Relaxed surfaces of Fe10V5Ga4Ge (I4/m)

Miller indices refer to the conventional cell with roughly a = 9.1 Å, c = 5.8 Å. A slab's termination, or an adsorbate's site, needn't be the most stable one. Unless it was free, the lattice is the bulk crystal's, which may come from another functional.

A (110) slab (40 Fe, 16 Ga, 4 Ge and 20 V atoms), relaxed in r2SCAN:
80
Lattice="5.8168 0 0 0 12.8368 0 0 0 27.5111" pbc="T T F"
Ge 0 0.05 7.345
V 2.908 0.195 7.413
Fe 1.479 10.898 7.892
Fe 4.337 10.898 7.892
Fe 1.596 4.682 7.956
Fe 4.221 4.682 7.956
Ga 2.908 2.622 8.502
V 0 2.679 8.546
Ga 0 8.937 8.456
V 2.908 9.035 8.645
Fe 1.469 7.001 9.118
Fe 4.347 7.001 9.118
Fe 1.488 0.67 9.2
Fe 4.329 0.67 9.2
Ga 0 5.119 9.92
V 0 11.559 9.885
Ga 2.908 11.571 9.885
V 2.908 5.119 9.962
Fe 1.431 3.161 10.491
Fe 4.386 3.161 10.491
Fe 1.456 9.6 10.469
Fe 4.361 9.6 10.469
V 0 7.668 11.131
Ga 0 1.225 11.179
V 2.908 1.257 11.183
Ga 2.908 7.656 11.154
Fe 1.447 5.735 11.842
Fe 4.37 5.735 11.842
Fe 1.454 12.14 11.812
Fe 4.363 12.14 11.812
V 0 3.78 12.466
Ga 2.908 3.789 12.461
Ga 0 10.209 12.464
V 2.908 10.198 12.462
Fe 1.461 1.851 13.114
Fe 4.356 1.851 13.114
Fe 1.443 8.272 13.093
Fe 4.374 8.272 13.093
Ge 2.908 12.751 13.742
Ge 0 6.346 13.769
V 2.908 6.345 13.759
V 0 12.751 13.753
Fe 1.448 4.409 14.397
Fe 4.369 4.409 14.397
Fe 1.465 10.825 14.418
Fe 4.351 10.825 14.418
V 2.908 2.48 15.045
V 0 8.899 15.049
Ga 2.908 8.888 15.048
Ga 0 2.471 15.051
Fe 1.461 0.525 15.669
Fe 4.356 0.525 15.669
Fe 1.454 6.956 15.7
Fe 4.362 6.956 15.7
V 0 5.002 16.329
Ga 2.908 5.035 16.333
Ga 0 11.44 16.358
V 2.908 11.429 16.381
Fe 1.477 3.099 17.021
Fe 4.34 3.099 17.021
Fe 1.452 9.497 17.043
Fe 4.365 9.497 17.043
V 0 1.14 17.549
Ga 2.908 1.14 17.592
Ga 0 7.526 17.626
V 2.908 7.538 17.627
Fe 1.421 5.59 18.312
Fe 4.396 5.59 18.312
Fe 1.439 12.096 18.394
Fe 4.378 12.096 18.394
V 0 10.061 18.867
Ga 0 3.638 19.01
V 2.908 3.581 18.967
Ga 2.908 10.159 19.055
Fe 1.312 1.578 19.556
Fe 4.505 1.578 19.556
Fe 1.429 8.198 19.619
Fe 4.388 8.198 19.619
V 0 6.065 20.098
Ge 2.908 6.209 20.167

A (110) slab (20 Fe, 8 Ga, 2 Ge and 10 V atoms, net moment 1.4 μB), relaxed in r2SCAN with the first 16 atoms held:
40
Lattice="5.8168 0 0 2.9084 6.4184 0 0 0 26.8627" pbc="T T F"
V 2.908 1.236 11.159
Ga 5.817 1.232 11.163
Fe 4.367 5.721 11.82
Fe 7.267 5.721 11.82
Ga 2.908 3.788 12.462
V 5.817 3.777 12.458
Fe 1.458 1.848 13.107
Fe 4.359 1.848 13.107
V 2.908 6.339 13.756
Ge 5.817 6.339 13.756
Fe 4.367 4.411 14.404
Fe 7.267 4.411 14.404
Ga 5.817 2.472 15.049
V 2.908 2.482 15.053
Fe 1.458 0.538 15.691
Fe 4.358 0.538 15.691
Ge 5.817 0.057 7.335
V 2.908 0.086 7.434
Fe 4.412 4.538 7.89
Fe 7.221 4.538 7.89
Ga 2.908 2.595 8.465
V 5.817 2.573 8.544
Fe 1.5 0.628 9.208
Fe 4.316 0.628 9.208
V 2.908 5.118 9.889
Ga 5.817 5.114 9.906
Fe 1.449 3.161 10.461
Fe 4.367 3.161 10.461
Ga 2.908 5.034 16.352
V 5.817 5.015 16.391
Fe 1.463 3.095 17.029
Fe 4.353 3.095 17.029
Ga 2.908 1.119 17.616
V 5.817 1.138 17.553
Fe 4.328 5.669 18.409
Fe 7.306 5.669 18.409
V 2.908 3.559 18.868
Ga 5.817 3.765 19.06
Fe 1.288 1.646 19.543
Fe 4.529 1.646 19.543

A (130) slab (40 Fe, 16 Ga, 4 Ge and 20 V atoms, net moment 1 μB), relaxed in r2SCAN with the first 32 atoms held:
80
Lattice="5.8168 0 0 -2.9084 14.3845 0 0 0 25.828" pbc="T T F"
Fe -1.45 8.334 10.743
Fe 1.45 8.334 10.743
V 0 10.354 11.039
Ga 2.908 10.352 11.034
Fe -1.458 12.373 11.328
Fe 1.458 12.373 11.328
Ge 0 0 11.614
V 2.908 0 11.614
Fe 1.45 2.011 11.9
Fe 4.367 2.011 11.9
Ga 0 4.033 12.194
V 2.908 4.03 12.19
Fe 1.458 6.051 12.486
Fe 4.359 6.051 12.486
Ga 0 8.07 12.769
V 2.908 8.079 12.762
Fe -1.454 10.09 13.059
Fe 1.454 10.09 13.059
Ga 0 12.11 13.348
V 2.908 12.102 13.356
Fe -1.458 14.129 13.632
Fe 1.458 14.129 13.632
V 0 1.766 13.928
Ga 2.908 1.763 13.923
Fe 1.458 3.785 14.217
Fe 4.358 3.785 14.217
V 0 5.796 14.503
Ge 2.908 5.796 14.503
Fe -1.458 7.807 14.79
Fe 1.458 7.807 14.79
V 0 9.826 15.079
Ga 2.908 9.829 15.084
Fe -1.629 12.758 7.346
Fe 1.629 12.758 7.346
Ga 0 0.56 7.432
V 2.908 0.338 7.663
Fe 1.471 2.571 7.798
Fe 4.346 2.571 7.798
Ga 0 4.622 8.041
V 2.908 4.525 8.234
Fe 1.466 6.643 8.409
Fe 4.35 6.643 8.409
Ge 0 8.645 8.65
V 2.908 8.572 8.839
Fe -1.488 10.632 8.913
Fe 1.488 10.632 8.913
Ga 0 12.593 9.341
V 2.908 12.627 9.393
Fe 1.458 0.242 9.558
Fe 4.359 0.242 9.558
V 0 2.262 9.857
Ga 2.908 2.256 9.899
Fe 1.451 4.279 10.128
Fe 4.366 4.279 10.128
V 0 6.297 10.468
Ga 2.908 6.298 10.48
Fe -1.455 11.862 15.405
Fe 1.455 11.862 15.405
Ga 2.908 13.894 15.641
V 0 13.884 15.655
Fe 1.463 1.521 15.993
Fe 4.354 1.521 15.993
Ga 0 3.538 16.194
V 2.908 3.525 16.208
Fe 1.42 5.544 16.533
Fe 4.397 5.544 16.533
V 2.908 7.571 16.783
Ga 0 7.568 16.87
Fe -1.476 9.539 17.148
Fe 1.476 9.539 17.148
V 2.908 11.625 17.292
Ge 0 11.537 17.474
Fe -1.457 13.561 17.727
Fe 1.457 13.561 17.727
V 0 1.307 17.882
Ga 2.908 1.227 18.102
Fe 1.43 3.288 18.268
Fe 4.386 3.288 18.268
V 0 5.34 18.38
Ga 2.908 5.31 18.486

A (112) slab (40 Fe, 16 Ga, 4 Ge and 20 V atoms, net moment 4 μB), relaxed in r2SCAN:
80
Lattice="7.0466 0 0 -0.1446 12.9513 0 0 0 24.6349" pbc="T T F"
Fe 3.598 8.453 7.322
Fe 3.797 1.814 7.402
Ga 0.17 5.147 7.365
V -0.085 11.611 7.382
Ga 1.196 9.14 7.747
Fe 4.823 5.883 7.8
Fe 4.656 12.354 7.788
V 1.324 2.607 7.945
Fe 5.862 3.246 8.241
Fe 5.818 9.808 8.222
Ge 2.182 12.931 8.294
V 2.386 6.558 8.367
Fe -0.001 0.742 8.847
Ga 3.533 3.93 8.785
Fe -0.023 7.198 8.752
V 3.426 10.436 8.911
Fe 1.215 4.499 9.433
Ga 4.704 7.809 9.439
Fe 1.09 11.032 9.449
V 4.748 1.292 9.489
Fe 2.359 1.956 9.91
V 5.872 5.186 9.935
Fe 2.3 8.412 9.909
Ga 5.799 11.702 9.97
Fe 3.481 5.845 10.414
V -0.058 9.097 10.447
Ga -0.014 2.606 10.476
Fe 3.402 12.321 10.469
V 1.186 0.018 10.992
Fe 4.676 3.258 10.976
Ge 1.113 6.489 10.963
Fe 4.599 9.756 10.967
V 2.336 3.887 11.539
Fe 5.832 7.124 11.512
Ga 2.246 10.365 11.545
Fe 5.893 0.66 11.578
Fe -0.036 4.547 12.039
V 3.47 7.778 12.048
Ga 3.522 1.303 12.073
Fe -0.103 11.026 12.081
Fe 1.164 1.942 12.596
Ga 4.652 5.186 12.562
Fe 1.086 8.415 12.554
V 4.56 11.662 12.587
V 5.838 2.602 13.096
Fe 2.282 5.829 13.057
Ga 5.784 9.075 13.09
Fe 2.198 12.317 13.123
V -0.058 6.471 13.643
Ge 0.015 0 13.672
Fe 3.499 3.231 13.659
Fe 3.431 9.684 13.668
Fe 4.694 0.644 14.221
Ga 1.142 3.883 14.159
Fe 4.628 7.119 14.166
V 1.041 10.343 14.188
V 2.303 1.303 14.7
Fe 5.816 4.533 14.725
Ga 2.231 7.738 14.665
Fe 5.73 11.028 14.726
V 3.427 5.197 15.146
Fe 6.96 1.99 15.202
Fe 6.94 8.408 15.186
Ga 3.326 11.631 15.196
V 4.604 9.004 15.724
Ga 4.642 2.559 15.849
Fe 1.129 5.747 15.788
Fe 1.007 12.243 15.883
Ge 5.848 6.51 16.341
V 5.644 12.882 16.268
Fe 2.313 3.243 16.394
Fe 2.213 9.632 16.413
V 6.851 3.882 16.69
Fe 3.352 0.606 16.835
Fe 3.374 7.086 16.847
Ga 6.834 10.301 16.888
Fe 4.378 4.675 17.233
Ga 0.958 1.342 17.27
V 1.068 7.83 17.253
Fe 4.432 10.987 17.313

A (310) slab (40 Fe, 16 Ga, 4 Ge and 20 V atoms, net moment 17.5 μB), relaxed in r2SCAN with the first 40 atoms held:
80
Lattice="5.8168 0 0 2.9084 14.5255 0 0 0 24.5903" pbc="T T F"
Fe 1.454 1.452 10.147
Fe 4.362 1.452 10.147
Fe 4.367 10.173 10.143
Fe 7.267 10.173 10.143
Fe 4.367 13.07 10.141
Fe 7.267 13.07 10.141
Fe 1.458 4.359 10.152
Fe 4.359 4.359 10.152
Fe 1.458 7.255 10.151
Fe 4.358 7.255 10.151
V 2.908 2.899 11.581
Ga 5.817 2.904 11.581
Ge 2.908 5.81 11.577
V 5.817 5.81 11.577
V 2.908 8.72 11.574
Ga 5.817 8.715 11.573
Ga 2.908 11.621 11.576
V 5.817 11.622 11.588
V 2.908 14.522 11.567
Ga 5.817 14.523 11.578
Fe 1.45 1.446 13.012
Fe 4.367 1.446 13.012
Fe 1.458 4.364 13.004
Fe 4.358 4.364 13.004
Fe 1.458 7.261 13.003
Fe 4.359 7.261 13.003
Fe 4.362 10.168 13.008
Fe 7.271 10.168 13.008
Fe 4.359 13.074 13.014
Fe 7.275 13.074 13.014
Ge 0 0 14.439
V 2.908 0 14.439
Ga 2.908 2.905 14.435
V 5.817 2.911 14.436
V 2.908 5.813 14.449
Ga 5.817 5.812 14.438
Ga 2.908 8.714 14.44
V 5.817 8.713 14.429
V 2.908 11.615 14.442
Ga 5.817 11.62 14.443
Fe 1.523 7.08 7.145
Fe 4.294 7.08 7.146
Fe 4.264 13.065 7.108
Fe 7.37 13.065 7.108
Fe 1.313 1.299 7.178
Fe 4.504 1.299 7.178
Fe 1.305 4.432 7.167
Fe 4.512 4.432 7.166
Fe 4.544 10.258 7.22
Fe 7.089 10.258 7.221
Ga 2.908 2.89 8.602
Ga 2.908 8.731 8.624
V 5.817 2.9 8.725
V 2.908 5.799 8.739
V 5.817 8.713 8.749
V 2.908 11.63 8.743
Ge 5.817 11.697 8.75
V 5.817 14.514 8.731
Ga 5.817 5.84 8.764
Ga 2.908 14.481 8.782
Fe 1.449 1.449 15.958
Fe 4.368 1.449 15.958
Fe 1.451 4.355 15.957
Fe 4.365 4.355 15.957
Fe 1.46 7.259 15.953
Fe 4.357 7.259 15.953
Fe 4.358 10.168 15.953
Fe 7.276 10.168 15.953
Fe 4.361 13.083 15.963
Fe 7.273 13.082 15.963
V 2.908 2.899 17.319
V 5.817 5.8 17.326
V 2.908 8.711 17.333
V 5.817 11.633 17.321
V 5.817 0.005 17.36
Ga 2.908 5.796 17.439
Ge 5.817 8.714 17.389
Ga 2.908 11.628 17.436
Ga 2.909 0.005 17.455
Ga 5.817 2.906 17.451
